Relaxed structures: Fm-3m SrCl2(111) on P63/mmc MoTe2(0001)

4 cells of SrCl2(111) on 7 of MoTe2(0001), with [1-10] along [5-4-10]; the film is strained by −4.7% and −4.7% in the plane and +6.9% along its normal. The learned potential PET-MAD placed the film on the substrate, for up to three pairs of terminations. DFT then relaxed up to 6 Å on each side of the interface, with the rest of the substrate held and the rest of the film rigid, and the same atoms of each slab alone.

The interface (40 Cl, 28 Mo, 20 Sr and 56 Te atoms), relaxed in r2SCAN+rVV10:
144
Lattice="-1.7729 9.2123 0 -7.0916 -6.1415 0 0 0 61.44" pbc="T T F"
Te -7.097 -2.047 6.757
Te -3.551 -2.047 6.757
Te -5.324 1.024 6.757
Te -1.778 1.024 6.757
Te -7.097 4.094 6.757
Te -3.551 4.094 6.757
Te -1.778 7.165 6.757
Mo -7.099 -4.094 8.546
Mo -5.326 -1.023 8.546
Mo -1.78 -1.023 8.546
Mo -7.099 2.048 8.546
Mo -3.553 2.048 8.546
Mo -5.326 5.119 8.546
Mo -1.78 5.119 8.546
Te -7.098 -2.047 10.34
Te -3.552 -2.047 10.34
Te -5.325 1.023 10.34
Te -1.779 1.023 10.34
Te -7.098 4.094 10.34
Te -3.552 4.094 10.34
Te -1.779 7.165 10.34
Te -7.092 -4.094 13.818
Te -5.319 -1.024 13.818
Te -1.773 -1.024 13.818
Te -7.092 2.047 13.818
Te -3.546 2.047 13.818
Te -5.319 5.118 13.818
Te -1.773 5.118 13.818
Mo -7.092 -2.047 15.614
Mo -3.546 -2.047 15.614
Mo -5.319 1.024 15.614
Mo -1.773 1.024 15.614
Mo -7.092 4.094 15.614
Mo -3.546 4.094 15.614
Mo -1.773 7.165 15.614
Te -7.092 -4.094 17.409
Te -5.319 -1.024 17.409
Te -1.773 -1.024 17.409
Te -7.092 2.047 17.409
Te -3.546 2.047 17.409
Te -5.319 5.118 17.409
Te -1.773 5.118 17.409
Te -7.092 -2.047 20.938
Te -3.546 -2.047 20.938
Te -5.319 1.024 20.938
Te -1.773 1.024 20.938
Te -7.092 4.094 20.938
Te -3.546 4.094 20.938
Te -1.773 7.165 20.938
Mo -7.092 -4.094 22.733
Mo -5.319 -1.024 22.733
Mo -1.773 -1.024 22.733
Mo -7.092 2.047 22.733
Mo -3.546 2.047 22.733
Mo -5.319 5.118 22.733
Mo -1.773 5.118 22.733
Te -7.092 -2.047 24.529
Te -3.546 -2.047 24.529
Te -5.319 1.024 24.529
Te -1.773 1.024 24.529
Te -7.092 4.094 24.529
Te -3.546 4.094 24.529
Te -1.773 7.165 24.529
Te -7.096 -4.083 28.011
Te -5.332 -1.024 28.009
Te -1.78 -1.021 28.005
Te -7.107 2.057 28.013
Te -3.564 2.058 28.003
Te -5.333 5.119 28.015
Te -1.785 5.125 28.016
Mo -7.106 -2.041 29.81
Mo -3.554 -2.046 29.801
Mo -5.337 1.023 29.796
Mo -1.786 1.034 29.787
Mo -7.105 4.1 29.817
Mo -3.562 4.101 29.807
Mo -1.782 7.17 29.808
Te -7.118 -4.085 31.596
Te -5.318 -1.024 31.59
Te -1.781 -1 31.579
Te -7.099 2.049 31.604
Te -3.566 2.042 31.573
Te -5.329 5.126 31.607
Te -1.791 5.125 31.606
Cl -6.618 -0.404 35.069
Cl -3.034 2.675 35.109
Cl -7.477 4.183 35.053
Cl -3.946 7.239 35.093
Sr -4.832 -2.465 36.264
Sr -1.275 0.605 36.274
Sr -5.712 2.146 36.271
Sr -2.165 5.218 36.29
Cl -7.474 -2.98 37.41
Cl -3.942 0.093 37.397
Cl -8.368 1.642 37.412
Cl -4.839 4.702 37.414
Cl -4.825 -2.458 39.418
Cl -1.284 0.609 39.414
Cl -5.71 2.14 39.416
Cl -2.166 5.215 39.412
Sr -7.486 -2.974 40.541
Sr -3.94 0.097 40.541
Sr -8.372 1.632 40.541
Sr -4.826 4.703 40.541
Cl -6.599 -0.415 41.669
Cl -3.054 2.656 41.669
Cl -7.486 4.191 41.669
Cl -3.94 7.262 41.669
Cl -7.486 -2.974 43.708
Cl -3.94 0.096 43.708
Cl -8.372 1.632 43.708
Cl -4.826 4.703 43.708
Sr -6.599 -0.415 44.836
Sr -3.053 2.656 44.836
Sr -7.486 4.191 44.836
Sr -3.94 7.262 44.836
Cl -4.827 -2.462 45.964
Cl -1.281 0.609 45.964
Cl -5.713 2.144 45.964
Cl -2.167 5.215 45.964
Cl -6.599 -0.415 48.003
Cl -3.053 2.655 48.003
Cl -7.486 4.191 48.003
Cl -3.94 7.262 48.003
Sr -4.826 -2.462 49.132
Sr -1.28 0.609 49.132
Sr -5.713 2.144 49.132
Sr -2.167 5.215 49.132
Cl -7.485 -2.973 50.264
Cl -3.94 0.097 50.264
Cl -8.372 1.633 50.264
Cl -4.826 4.704 50.264
Cl -4.826 -2.463 52.278
Cl -1.281 0.608 52.278
Cl -5.713 2.143 52.278
Cl -2.167 5.214 52.278
Sr -7.486 -2.975 53.417
Sr -3.94 0.096 53.417
Sr -8.373 1.631 53.417
Sr -4.827 4.702 53.417
Cl -6.598 -0.413 54.656
Cl -3.053 2.657 54.656
Cl -7.485 4.193 54.656
Cl -3.939 7.264 54.656

The strained slab of Fm-3m SrCl2(111) alone (40 Cl and 20 Sr atoms), relaxed in r2SCAN+rVV10:
60
Lattice="-1.7729 9.2123 0 -7.0916 -6.1415 0 0 0 33.6" pbc="T T F"
Cl -6.599 -0.415 6.982
Cl -3.054 2.658 6.983
Cl -7.487 4.191 6.979
Cl -3.937 7.261 6.981
Sr -4.824 -2.463 8.217
Sr -1.281 0.611 8.223
Sr -5.715 2.144 8.223
Sr -2.167 5.214 8.224
Cl -7.481 -2.974 9.358
Cl -3.941 0.096 9.357
Cl -8.374 1.635 9.36
Cl -4.828 4.704 9.36
Cl -4.828 -2.461 11.375
Cl -1.283 0.609 11.372
Cl -5.714 2.145 11.372
Cl -2.17 5.215 11.371
Sr -7.487 -2.973 12.506
Sr -3.941 0.098 12.506
Sr -8.374 1.633 12.506
Sr -4.828 4.704 12.506
Cl -6.601 -0.414 13.634
Cl -3.055 2.656 13.634
Cl -7.488 4.192 13.634
Cl -3.942 7.263 13.634
Cl -7.487 -2.974 15.673
Cl -3.942 0.097 15.673
Cl -8.374 1.632 15.673
Cl -4.828 4.703 15.673
Sr -6.601 -0.414 16.801
Sr -3.055 2.657 16.801
Sr -7.487 4.192 16.801
Sr -3.941 7.263 16.801
Cl -4.828 -2.462 17.929
Cl -1.282 0.609 17.929
Cl -5.715 2.145 17.929
Cl -2.169 5.215 17.929
Cl -6.601 -0.415 19.968
Cl -3.055 2.656 19.968
Cl -7.487 4.191 19.968
Cl -3.942 7.262 19.968
Sr -4.828 -2.461 21.096
Sr -1.282 0.609 21.096
Sr -5.714 2.145 21.096
Sr -2.168 5.216 21.096
Cl -7.487 -2.973 22.229
Cl -3.941 0.098 22.229
Cl -8.374 1.633 22.229
Cl -4.828 4.704 22.229
Cl -4.828 -2.463 24.243
Cl -1.282 0.608 24.243
Cl -5.715 2.144 24.243
Cl -2.169 5.214 24.243
Sr -7.488 -2.974 25.382
Sr -3.942 0.096 25.382
Sr -8.374 1.632 25.382
Sr -4.829 4.702 25.382
Cl -6.6 -0.413 26.621
Cl -3.054 2.658 26.621
Cl -7.487 4.193 26.621
Cl -3.941 7.264 26.621
